Relaxed structures from a DFT study of a Si dangling bond (backed by two O and one Si) near the interface of SiO2 on Si(001) (model 2)

They can include metastable forms and reference structures, such as a clean host or a free molecule. Learned potentials proposed many of the starting structures, and made any amorphous part.

A reaction's end (ClH6O84Si167, net moment 1 μB), relaxed in r2SCAN:
258
Lattice="12.1738 0 0 0 12.1738 0 0.0833 -0.0539 29.9199" pbc="T T T"
H 12.124 8.181 0.055
Si 9.07 6.951 0.205
Si 7.027 10.747 0.536
Si 4.108 5.247 0.662
O 7.852 7.934 0.659
Si 0.934 0.406 0.814
O 8.605 5.576 0.924
H 3.526 1.232 1.114
Si 10.062 3.008 1.089
O 3.86 6.797 1.054
Si 11.165 7.756 1.09
O 2.044 11.421 1.141
Si 4.912 1.76 1.216
Si 0.025 4.097 1.218
Si 10.909 11.643 1.256
Si 7.315 8.842 1.936
O 2.984 9.098 1.883
Si 6.146 0.053 2.209
Si 8.734 4.591 2.228
Si 1.134 2.333 2.295
Si 4.737 3.758 2.366
Si 3.539 7.648 2.411
Si 9.921 1.15 2.48
Si 12.054 6.068 2.462
Si 10.993 9.655 2.464
Si 2.512 10.563 2.453
Si 6.738 4.272 3.531
Si 5.587 7.998 3.502
Si 7.928 0.66 3.632
Si 9.03 9.187 3.617
Si 4.353 11.496 3.612
Si 2.957 3.004 3.677
Si 1.795 6.675 3.703
Si 10.273 5.457 3.819
Si 0.635 10.222 3.827
Si 11.647 1.811 3.873
Si 6.128 6.125 4.893
Si 3.677 1.163 4.974
Si 7.308 2.477 4.987
Si 2.391 4.837 5.05
Si 9.637 7.349 5.042
Si 4.937 9.712 5.013
Si 8.49 10.992 5.014
Si 0.049 12.106 5.128
Si 10.971 3.654 5.156
Si 1.221 8.429 5.167
Si 5.486 1.829 6.348
Si 4.29 5.478 6.307
Si 1.894 0.562 6.417
Si 9.111 3.032 6.424
Si 7.854 6.702 6.402
Si 11.499 7.885 6.431
Si 3.102 9.093 6.402
Si 6.703 10.358 6.402
Si 10.334 11.538 6.401
Si 0.616 4.269 6.485
Si 6.095 0.01 7.737
Si 4.881 3.658 7.716
Si 3.679 7.271 7.744
Si 9.738 1.191 7.761
Si 1.25 2.397 7.771
Si 8.498 4.872 7.761
Si 12.141 6.087 7.817
Si 7.278 8.53 7.766
Si 10.937 9.727 7.779
Si 2.483 10.919 7.774
Si 7.92 0.582 9.111
Si 11.584 1.774 9.118
Si 3.068 3.037 9.116
Si 6.688 4.247 9.125
Si 1.831 6.714 9.12
Si 5.464 7.917 9.131
Si 9.107 9.12 9.123
Si 0.62 10.331 9.113
Si 4.293 11.571 9.121
Si 10.315 5.459 9.152
Si 3.669 1.202 10.493
Si 7.287 2.387 10.467
Si 10.939 3.595 10.461
Si 2.441 4.874 10.457
Si 6.1 6.099 10.473
Si 9.725 7.317 10.488
Si 1.224 8.534 10.507
Si 4.871 9.756 10.492
Si 8.526 10.944 10.492
Si 12.196 12.13 10.512
Si 9.115 2.954 11.817
Si 0.595 4.249 11.781
Si 4.276 5.483 11.814
Si 7.91 6.732 11.85
Si 6.696 10.367 11.846
Si 1.862 0.562 11.876
Si 5.484 1.79 11.871
Si 11.542 7.938 11.853
Si 3.044 9.184 11.866
Si 10.362 11.502 11.873
Si 1.24 2.439 13.13
Si 8.5 4.825 13.086
Si 12.12 6.068 13.126
Si 3.692 7.335 13.141
Si 9.708 1.129 13.219
Si 4.901 3.659 13.174
Si 7.352 8.6 13.223
Si 10.976 9.72 13.325
Si 6.036 12.125 13.271
Si 2.435 10.94 13.354
Si 1.803 6.732 14.369
Si 11.597 1.792 14.451
Si 3.067 3.044 14.486
Si 6.743 4.268 14.522
Si 10.268 5.426 14.462
Si 5.52 7.958 14.517
Si 7.868 0.509 14.615
Si 9.133 9.163 14.713
Si 0.597 10.345 14.764
Si 4.274 11.495 14.761
Si 2.532 4.979 15.693
Si 7.402 2.45 15.85
Si 10.97 3.601 15.774
Si 6.352 6.197 15.817
Si 3.647 1.29 15.939
Si 9.402 7.108 15.872
Si 12.142 0.139 16.019
Si 1.164 8.344 15.955
Si 4.87 9.556 16.14
Si 8.485 10.97 16.186
O 7.866 6.654 16.441
Si 0.598 4.49 16.959
Si 4.218 6.021 17.029
Si 11.494 7.298 17.115
Si 5.545 1.995 17.158
Si 9.354 2.615 17.19
Si 10.097 0.274 17.261
Si 1.788 0.907 17.336
Si 3.206 8.214 17.285
O 12.117 5.864 17.614
Si 6.748 9.94 17.611
O 5.307 3.315 18.081
O 5.984 0.808 18.16
H 2.164 11.954 18.228
Si 1.446 2.988 18.505
O 11.359 8.153 18.485
O 9.168 3.42 18.637
Si 4.257 4.384 18.696
O 2.985 8.53 18.886
O 2.878 3.589 19.025
Si 5.992 11.625 19.018
O 9.854 10.164 19.225
O 8.873 7.792 19.341
Si 7.312 8.291 19.36
Si 10.46 11.654 19.422
O 6.282 7.028 19.455
Si 10.252 8.642 19.534
O 4.5 11.391 19.612
O 0.473 2.892 19.798
O 12.031 11.657 19.873
O 4.854 4.906 20.104
Si 8.923 3.265 20.236
O 7.022 11.823 20.242
O 7.895 2.051 20.477
Si 2.941 8.324 20.494
Si 5.379 6.332 20.647
O 9.622 0.111 20.659
O 2.304 0.025 20.799
O 1.449 7.891 20.945
Si 8.099 0.544 21.02
O 10.319 2.923 20.971
O 8.264 4.551 20.975
O 4.084 7.262 20.959
O 10.976 8.622 20.965
Si 3.636 11.273 20.969
Si 11.899 2.737 21.212
O 3.236 9.734 21.209
Si 0.732 12.084 21.183
Cl 7.09 9.115 21.256
Si 12.2 7.879 21.72
O 0.135 1.284 21.785
O 11.728 6.338 21.795
O 6.284 5.964 21.944
O 4.536 11.734 22.22
O 0.163 3.825 22.307
Si 7.349 4.789 22.309
O 0.657 10.947 22.301
H 7.909 0.433 22.468
O 6.625 3.395 22.747
Si 12.027 5.263 22.95
O 0.11 8.6 23.18
O 8.25 5.229 23.589
Si 12.223 10.177 23.566
O 1.162 5.784 23.719
H 9.219 7.996 23.747
Si 4.59 0.014 23.763
O 4.967 1.578 23.75
O 10.715 10.731 23.79
O 10.826 5.275 24.013
Si 6.128 2.633 24.091
O 3.135 11.916 24.421
Si 9.431 4.783 24.612
O 5.704 11.395 24.61
O 9.541 3.167 24.72
O 7.331 1.831 24.838
O 8.203 10.65 24.759
O 6.326 8.88 24.948
O 0.969 10.463 24.875
O 3.249 5.208 25.011
O 5.617 6.355 24.953
Si 9.727 11.088 25.021
O 5.51 3.745 25.076
O 9.677 0.531 25.23
Si 1.665 5.398 25.189
Si 6.725 10.396 25.338
Si 8.839 1.905 25.44
Si 4.758 5.096 25.494
Si 2.388 10.966 25.488
O 0.987 3.972 25.606
Si 6.057 7.602 25.879
O 3.326 9.704 25.874
O 9.216 5.452 26.075
O 1.294 6.615 26.197
O 10.298 10.169 26.222
O 2.921 2.443 26.567
O 7.392 7.247 26.719
O 0.458 1.55 26.812
Si 1.385 2.904 26.767
O 4.867 7.906 26.932
O 2.148 11.739 26.885
O 8.777 2.227 27.02
O 6.671 10.545 26.97
O 4.741 5.158 27.112
H 3.633 2.656 27.18
Si 8.289 6.024 27.271
Si 3.739 8.996 27.281
O 12.022 8.499 27.491
Si 1.099 7.43 27.585
Si 11.126 9.868 27.566
Si 0.902 0.224 27.667
O 7.315 4.814 27.762
O 11.999 11.207 27.845
O 2.431 8.298 27.925
O 5.44 2.919 28.078
O 1.14 3.69 28.143
Si 5.78 4.511 28.151
O 5.506 0.296 28.262
O 4.42 10.056 28.313
Si 5.835 10.869 28.349
O 9.283 0.146 28.492
Si 8.88 1.716 28.534
O 9.162 6.592 28.518
O 0.925 6.279 28.732
O 10.005 9.779 28.76
Si 5.867 1.675 29.04
O 1.271 0.737 29.163
O 7.461 1.818 29.297
Si 1.313 4.786 29.296
O 9.883 2.642 29.398
O 5.495 5.128 29.609
Si 9.393 11.088 29.581
O 2.886 4.716 29.745

A reaction's end (ClH6O84Si167, net moment 1 μB), relaxed in r2SCAN:
258
Lattice="12.1738 0 0 0 12.1738 0 0.0833 -0.0539 29.9199" pbc="T T T"
H 12.129 8.181 0.056
Si 9.076 6.952 0.213
O 7.862 7.95 0.645
Si 7.024 10.754 0.556
Si 4.106 5.251 0.666
Si 0.936 0.411 0.817
O 8.594 5.59 0.944
O 3.863 6.804 1.048
H 3.53 1.237 1.122
Si 10.058 3.012 1.095
Si 11.171 7.757 1.092
O 2.046 11.425 1.138
Si 4.913 1.768 1.231
Si 0.023 4.095 1.221
Si 10.909 11.647 1.257
Si 7.32 8.84 1.936
O 2.989 9.103 1.879
Si 6.147 0.061 2.223
Si 8.733 4.594 2.237
Si 1.134 2.335 2.298
Si 4.735 3.768 2.374
Si 3.542 7.652 2.407
Si 9.92 1.152 2.483
Si 12.057 6.068 2.462
Si 10.996 9.658 2.462
Si 2.514 10.567 2.45
Si 6.738 4.275 3.536
Si 5.59 7.999 3.499
Si 7.931 0.664 3.639
Si 9.034 9.188 3.616
Si 4.351 11.498 3.615
Si 2.956 3.008 3.68
Si 1.799 6.678 3.699
Si 10.276 5.459 3.82
Si 0.638 10.225 3.823
Si 11.648 1.813 3.874
Si 6.13 6.129 4.894
Si 3.677 1.166 4.974
Si 7.308 2.481 4.99
Si 2.392 4.841 5.048
Si 9.64 7.351 5.04
Si 4.941 9.713 5.01
Si 8.492 10.993 5.014
Si 0.05 12.107 5.126
Si 10.973 3.657 5.156
Si 1.224 8.432 5.162
Si 5.487 1.831 6.348
Si 4.292 5.481 6.304
Si 1.894 0.565 6.414
Si 9.111 3.038 6.422
Si 7.857 6.706 6.4
Si 11.503 7.89 6.425
Si 3.105 9.094 6.397
Si 6.705 10.36 6.4
Si 10.336 11.54 6.399
Si 0.618 4.273 6.481
Si 6.096 0.012 7.733
Si 4.882 3.662 7.711
Si 3.681 7.273 7.74
Si 9.737 1.196 7.754
Si 1.25 2.401 7.764
Si 8.501 4.877 7.76
Si 12.143 6.093 7.809
Si 7.28 8.532 7.764
Si 10.938 9.729 7.775
Si 2.485 10.92 7.767
Si 7.921 0.586 9.104
Si 11.582 1.782 9.108
Si 3.067 3.039 9.108
Si 6.688 4.252 9.118
Si 10.321 5.467 9.145
Si 1.834 6.716 9.113
Si 5.465 7.918 9.127
Si 9.109 9.121 9.119
Si 0.622 10.334 9.105
Si 4.293 11.573 9.114
Si 2.442 4.875 10.448
Si 3.668 1.206 10.483
Si 7.29 2.393 10.457
Si 10.947 3.607 10.451
Si 6.099 6.101 10.47
Si 9.727 7.319 10.485
Si 1.226 8.536 10.496
Si 4.871 9.758 10.485
Si 8.527 10.947 10.483
Si 12.193 12.137 10.495
Si 9.122 2.97 11.797
Si 0.602 4.253 11.781
Si 4.272 5.482 11.807
Si 7.911 6.731 11.845
Si 11.547 7.941 11.845
Si 6.697 10.37 11.834
Si 1.853 0.57 11.858
Si 5.486 1.793 11.856
Si 3.042 9.188 11.856
Si 10.366 11.505 11.859
Si 1.25 2.443 13.129
Si 8.501 4.826 13.086
Si 12.125 6.073 13.123
Si 3.685 7.335 13.129
Si 9.719 1.147 13.185
Si 4.906 3.658 13.165
Si 7.351 8.602 13.21
Si 10.981 9.722 13.312
Si 2.421 10.95 13.329
Si 6.035 12.13 13.252
Si 11.6 1.794 14.438
Si 1.801 6.742 14.374
Si 3.085 3.038 14.488
Si 6.741 4.266 14.522
Si 10.273 5.429 14.457
Si 5.514 7.958 14.495
Si 7.883 0.533 14.567
Si 9.137 9.167 14.691
Si 4.253 11.506 14.724
Si 0.598 10.347 14.757
Si 2.546 4.981 15.678
Si 7.401 2.439 15.843
Si 10.97 3.598 15.765
Si 6.353 6.204 15.803
Si 3.664 1.281 15.947
Si 9.402 7.115 15.863
Si 12.148 0.144 16.008
Si 1.157 8.351 15.973
Si 4.838 9.578 16.076
Si 8.491 11.003 16.115
O 7.871 6.642 16.427
Si 0.614 4.474 16.932
Si 4.225 6.031 17.02
Si 11.485 7.28 17.125
Si 10.1 0.272 17.241
Si 5.567 1.966 17.186
Si 9.354 2.599 17.177
Si 1.796 0.904 17.334
Si 3.213 8.226 17.286
Si 6.747 9.955 17.463
O 12.127 5.844 17.581
O 5.316 3.315 18.064
O 6.013 0.823 18.244
H 2.169 11.946 18.221
Si 1.458 2.993 18.497
O 11.332 8.046 18.544
O 9.138 3.367 18.639
Si 4.271 4.388 18.68
O 3.015 8.53 18.896
O 2.89 3.598 19.02
Si 6.037 11.565 18.989
O 9.924 10.152 19.151
Si 7.279 8.374 19.262
O 8.829 7.839 19.443
Si 10.501 11.644 19.397
O 6.283 7.102 19.527
Si 10.245 8.636 19.558
O 4.556 11.336 19.626
O 0.473 2.93 19.785
O 12.075 11.665 19.851
O 4.883 4.916 20.081
Si 8.904 3.184 20.235
O 7.108 11.648 20.208
O 7.899 1.947 20.48
Si 2.951 8.32 20.504
O 9.667 0.046 20.667
Si 5.38 6.338 20.66
O 2.344 -0.001 20.798
O 1.447 7.913 20.941
Si 8.127 0.434 21.007
O 10.314 2.862 20.955
O 8.241 4.473 20.971
O 4.068 7.238 20.99
O 10.974 8.66 20.989
Si 3.679 11.252 20.975
Si 11.9 2.737 21.194
O 3.268 9.718 21.236
Si 0.766 12.084 21.169
Si 12.202 7.9 21.722
O 0.187 1.297 21.761
O 11.726 6.36 21.796
O 6.284 5.94 21.954
Cl 7.115 9.143 22.099
O 4.567 11.733 22.232
O 0.123 3.835 22.296
Si 7.34 4.751 22.302
O 0.653 10.961 22.302
H 7.912 0.321 22.451
O 6.612 3.364 22.749
Si 12.014 5.274 22.945
O 0.12 8.61 23.188
H 6.855 8.652 23.279
O 8.241 5.211 23.577
Si 12.219 10.187 23.565
O 1.156 5.775 23.718
Si 4.595 0 23.779
O 4.962 1.565 23.795
O 10.704 10.725 23.794
O 10.813 5.298 24.011
Si 6.127 2.623 24.107
O 3.135 11.892 24.418
Si 9.424 4.783 24.606
O 5.692 11.376 24.649
O 9.55 3.17 24.719
O 8.2 10.659 24.827
O 7.337 1.829 24.852
O 0.958 10.473 24.882
O 3.245 5.206 25.017
O 5.6 6.38 24.979
O 6.347 8.874 25.02
Si 9.736 11.095 25.036
O 5.522 3.76 25.075
O 9.691 0.538 25.23
Si 1.659 5.396 25.19
Si 8.849 1.909 25.443
Si 6.724 10.413 25.403
Si 4.753 5.097 25.501
Si 2.381 10.962 25.496
O 0.976 3.973 25.611
O 3.312 9.697 25.899
Si 6.042 7.59 25.952
O 9.195 5.453 26.067
O 1.294 6.617 26.198
O 10.315 10.176 26.23
O 2.921 2.461 26.545
O 0.455 1.548 26.815
Si 1.382 2.902 26.766
O 7.374 7.226 26.779
O 2.15 11.747 26.887
O 8.793 2.233 27.022
O 4.853 7.918 26.987
O 6.652 10.54 27.026
O 4.751 5.163 27.117
H 3.622 2.618 27.188
Si 8.291 5.998 27.294
Si 3.713 9.005 27.317
O 12.01 8.49 27.496
Si 1.085 7.421 27.591
Si 11.129 9.867 27.579
Si 0.903 0.225 27.674
O 7.321 4.784 27.779
O 12.01 11.2 27.863
O 2.41 8.295 27.95
O 5.423 2.913 28.083
O 1.149 3.678 28.149
Si 5.779 4.501 28.16
O 5.479 0.298 28.287
O 4.389 10.066 28.35
Si 5.807 10.873 28.4
O 9.282 0.148 28.492
Si 8.88 1.718 28.535
O 9.178 6.565 28.529
O 0.909 6.265 28.729
O 10 9.781 28.765
Si 5.859 1.678 29.054
O 1.275 0.745 29.166
O 7.456 1.817 29.288
Si 1.31 4.777 29.3
O 9.878 2.645 29.404
O 5.495 5.125 29.614
Si 9.389 11.092 29.585
O 2.884 4.721 29.747

A reaction's end (ClH6O84Si167, net moment 1 μB), relaxed in r2SCAN:
258
Lattice="12.1738 0 0 0 12.1738 0 0.0833 -0.0539 29.9199" pbc="T T T"
H 12.127 8.181 0.056
Si 9.071 6.951 0.205
Si 7.031 10.748 0.537
Si 4.111 5.248 0.663
O 7.853 7.933 0.66
Si 0.936 0.408 0.814
O 8.608 5.575 0.923
H 3.53 1.232 1.113
Si 10.065 3.009 1.089
O 3.864 6.798 1.054
Si 11.167 7.756 1.089
O 2.046 11.422 1.14
Si 4.916 1.76 1.216
Si 0.027 4.098 1.218
Si 10.912 11.643 1.257
Si 7.318 8.842 1.937
O 2.987 9.099 1.882
Si 6.149 0.053 2.209
Si 8.736 4.591 2.228
Si 1.136 2.334 2.295
Si 4.739 3.759 2.367
Si 3.542 7.649 2.411
Si 9.923 1.15 2.48
Si 12.056 6.069 2.462
Si 10.995 9.655 2.463
Si 2.515 10.564 2.452
Si 6.741 4.273 3.531
Si 5.589 7.999 3.503
Si 7.931 0.661 3.633
Si 9.033 9.187 3.618
Si 4.355 11.496 3.612
Si 2.959 3.005 3.677
Si 1.798 6.675 3.702
Si 10.274 5.458 3.819
Si 0.638 10.222 3.826
Si 11.65 1.811 3.873
Si 6.13 6.125 4.894
Si 3.679 1.163 4.973
Si 7.31 2.477 4.988
Si 2.393 4.837 5.049
Si 9.639 7.349 5.042
Si 4.939 9.713 5.013
Si 8.493 10.992 5.015
Si 0.05 12.106 5.128
Si 10.973 3.654 5.156
Si 1.223 8.429 5.167
Si 5.489 1.828 6.348
Si 4.292 5.478 6.307
Si 1.896 0.562 6.417
Si 9.113 3.032 6.424
Si 7.856 6.702 6.402
Si 11.501 7.885 6.431
Si 3.104 9.092 6.402
Si 6.705 10.358 6.402
Si 10.336 11.538 6.401
Si 0.619 4.269 6.484
Si 6.097 0.01 7.737
Si 4.883 3.658 7.715
Si 3.68 7.27 7.744
Si 9.739 1.19 7.761
Si 1.252 2.397 7.771
Si 8.5 4.871 7.762
Si 12.142 6.086 7.816
Si 7.28 8.53 7.766
Si 10.938 9.727 7.779
Si 2.485 10.918 7.774
Si 7.921 0.582 9.111
Si 11.586 1.774 9.117
Si 3.069 3.036 9.116
Si 6.689 4.247 9.124
Si 1.833 6.713 9.12
Si 5.466 7.917 9.131
Si 9.109 9.119 9.123
Si 0.622 10.33 9.113
Si 4.294 11.57 9.121
Si 10.317 5.458 9.152
Si 3.67 1.201 10.493
Si 7.288 2.386 10.467
Si 10.94 3.594 10.46
Si 2.442 4.873 10.456
Si 6.102 6.098 10.473
Si 9.727 7.316 10.487
Si 1.226 8.533 10.506
Si 4.872 9.755 10.492
Si 8.527 10.944 10.491
Si 12.197 12.129 10.512
Si 9.116 2.953 11.816
Si 0.596 4.247 11.781
Si 4.277 5.482 11.813
Si 7.912 6.731 11.849
Si 6.698 10.367 11.846
Si 1.863 0.561 11.876
Si 5.485 1.789 11.871
Si 11.543 7.937 11.853
Si 3.045 9.183 11.866
Si 10.364 11.501 11.872
Si 1.241 2.438 13.13
Si 8.502 4.824 13.085
Si 12.121 6.066 13.125
Si 3.693 7.333 13.14
Si 9.709 1.128 13.218
Si 4.902 3.658 13.174
Si 7.353 8.599 13.223
Si 10.978 9.719 13.325
Si 6.037 12.124 13.27
Si 2.437 10.939 13.353
Si 1.804 6.73 14.368
Si 11.598 1.791 14.452
Si 3.069 3.042 14.486
Si 6.745 4.268 14.521
Si 10.269 5.424 14.462
Si 5.522 7.957 14.516
Si 7.869 0.508 14.615
Si 9.135 9.162 14.712
Si 0.599 10.345 14.763
Si 4.275 11.494 14.76
Si 2.533 4.977 15.693
Si 7.404 2.45 15.848
Si 10.971 3.6 15.774
Si 6.353 6.196 15.816
Si 3.649 1.288 15.939
Si 9.403 7.107 15.872
Si 12.143 0.138 16.019
Si 1.165 8.342 15.954
Si 4.872 9.556 16.138
Si 8.486 10.969 16.186
O 7.866 6.654 16.441
Si 0.599 4.49 16.96
Si 4.22 6.019 17.029
Si 11.495 7.297 17.114
Si 5.547 1.994 17.156
Si 9.354 2.614 17.19
Si 10.098 0.273 17.261
Si 1.789 0.907 17.336
Si 3.207 8.213 17.283
O 12.118 5.864 17.614
Si 6.749 9.939 17.61
O 5.308 3.313 18.08
O 5.994 0.807 18.156
H 2.163 11.954 18.229
Si 1.446 2.988 18.506
O 11.36 8.155 18.483
O 9.167 3.419 18.637
Si 4.258 4.382 18.695
O 2.984 8.532 18.882
O 2.879 3.588 19.026
Si 5.995 11.625 19.017
O 9.854 10.164 19.227
O 8.875 7.792 19.34
O 6.286 7.023 19.45
Si 7.313 8.289 19.356
Si 10.461 11.654 19.423
Si 10.254 8.642 19.533
O 4.502 11.4 19.61
O 0.476 2.891 19.801
O 12.033 11.656 19.875
O 4.857 4.903 20.103
Si 8.924 3.265 20.237
O 7.024 11.823 20.241
O 7.896 2.051 20.479
Si 2.944 8.326 20.491
Si 5.383 6.33 20.643
O 9.624 0.113 20.66
O 2.306 0.026 20.8
O 4.087 7.262 20.95
O 1.452 7.893 20.943
Si 8.1 0.544 21.021
O 10.321 2.922 20.97
O 8.266 4.552 20.977
O 10.978 8.62 20.964
Si 3.639 11.277 20.967
Si 11.899 2.736 21.214
O 3.241 9.736 21.202
Si 0.734 12.083 21.184
Cl 7.082 9.113 21.25
Si 12.204 7.878 21.718
O 0.135 1.283 21.787
O 11.733 6.337 21.791
O 6.285 5.965 21.942
O 4.539 11.734 22.219
O 0.162 3.823 22.309
Si 7.351 4.792 22.311
O 0.661 10.945 22.302
H 7.91 0.431 22.468
O 6.629 3.398 22.749
Si 12.027 5.263 22.949
O 0.109 8.598 23.179
O 8.251 5.237 23.589
Si 12.226 10.174 23.566
O 4.97 1.578 23.75
O 1.162 5.783 23.72
H 3.219 8.002 23.684
Si 4.594 0.013 23.762
O 10.719 10.727 23.792
O 10.825 5.281 24.01
Si 6.13 2.633 24.092
O 3.139 11.916 24.421
Si 9.431 4.785 24.611
O 5.708 11.395 24.608
O 9.542 3.169 24.716
O 7.333 1.831 24.839
O 8.207 10.644 24.761
O 6.325 8.879 24.948
O 0.974 10.46 24.876
O 3.248 5.2 25.012
O 5.614 6.354 24.953
Si 9.729 11.087 25.021
O 5.512 3.745 25.078
O 9.679 0.531 25.226
Si 1.665 5.399 25.19
Si 6.727 10.394 25.338
Si 8.842 1.905 25.438
Si 4.757 5.093 25.495
Si 2.391 10.97 25.49
O 0.981 3.976 25.609
Si 6.055 7.602 25.879
O 3.333 9.714 25.885
O 9.217 5.452 26.074
O 1.299 6.618 26.197
O 10.301 10.17 26.224
O 2.918 2.448 26.562
O 7.39 7.244 26.717
O 0.453 1.554 26.814
Si 1.382 2.907 26.767
O 4.867 7.907 26.934
O 2.146 11.747 26.883
O 8.786 2.228 27.019
O 6.671 10.545 26.97
O 4.741 5.158 27.112
H 3.63 2.655 27.177
Si 8.289 6.023 27.271
Si 3.742 8.998 27.288
O 12.024 8.5 27.491
Si 1.101 7.431 27.586
Si 11.128 9.869 27.568
Si 0.9 0.228 27.668
O 7.316 4.812 27.761
O 12.001 11.209 27.847
O 2.433 8.3 27.93
O 5.44 2.918 28.077
O 1.143 3.69 28.145
Si 5.781 4.51 28.15
O 5.508 0.296 28.263
O 4.426 10.053 28.323
Si 5.84 10.869 28.352
O 9.287 0.147 28.492
Si 8.884 1.717 28.532
O 9.161 6.593 28.517
O 0.927 6.28 28.731
O 10.008 9.78 28.762
Si 5.87 1.675 29.039
O 1.272 0.74 29.163
O 7.464 1.82 29.293
Si 1.315 4.787 29.297
O 9.886 2.643 29.399
O 5.497 5.128 29.608
Si 9.396 11.089 29.582
O 2.888 4.718 29.746
